Relaxed crystal structures

Th7Co3 (P63mc), relaxed in r2SCAN:
{"group": "P6_3mc", "cell": {"a": 9.696, "c": 6.206}, "sites": [["Th", "2b", "1/3", "2/3", 0], ["Th", "6c", 0.1254, 0.8746, 0.2031], ["Th", "6c", 0.4557, 0.5443, 0.5056], ["Co", "6c", 0.184, 0.816, 0.7481]]}

Ti7Co3 (P63mc), relaxed in r2SCAN:
{"group": "P6_3mc", "cell": {"a": 8.196, "c": 5.22}, "sites": [["Ti", "2b", "1/3", "2/3", 0], ["Ti", "6c", 0.1317, 0.8683, 0.1906], ["Ti", "6c", 0.4637, 0.5363, 0.4836], ["Co", "6c", 0.1911, 0.8089, 0.7396]]}

Ce7Rh3 (P63mc), relaxed in r2SCAN:
{"group": "P6_3mc", "cell": {"a": 9.817, "c": 6.454}, "sites": [["Ce", "2b", "1/3", "2/3", 0], ["Ce", "6c", 0.1252, 0.8748, 0.242], ["Ce", "6c", 0.4637, 0.5363, 0.5252], ["Rh", "6c", 0.1866, 0.8134, 0.7651]]}

Th7Os3 (P63mc), relaxed in r2SCAN:
{"group": "P6_3mc", "cell": {"a": 9.989, "c": 6.381}, "sites": [["Th", "2b", "1/3", "2/3", 0], ["Th", "6c", 0.126, 0.874, 0.2247], ["Th", "6c", 0.461, 0.539, 0.521], ["Os", "6c", 0.1867, 0.8133, 0.7653]]}

Y7Au3 (P63mc), relaxed in r2SCAN:
{"group": "P6_3mc", "cell": {"a": 10.074, "c": 6.424}, "sites": [["Y", "2b", "1/3", "2/3", 0], ["Y", "6c", 0.1283, 0.8717, 0.1778], ["Y", "6c", 0.4617, 0.5383, 0.4877], ["Au", "6c", 0.1904, 0.8096, 0.7526]]}
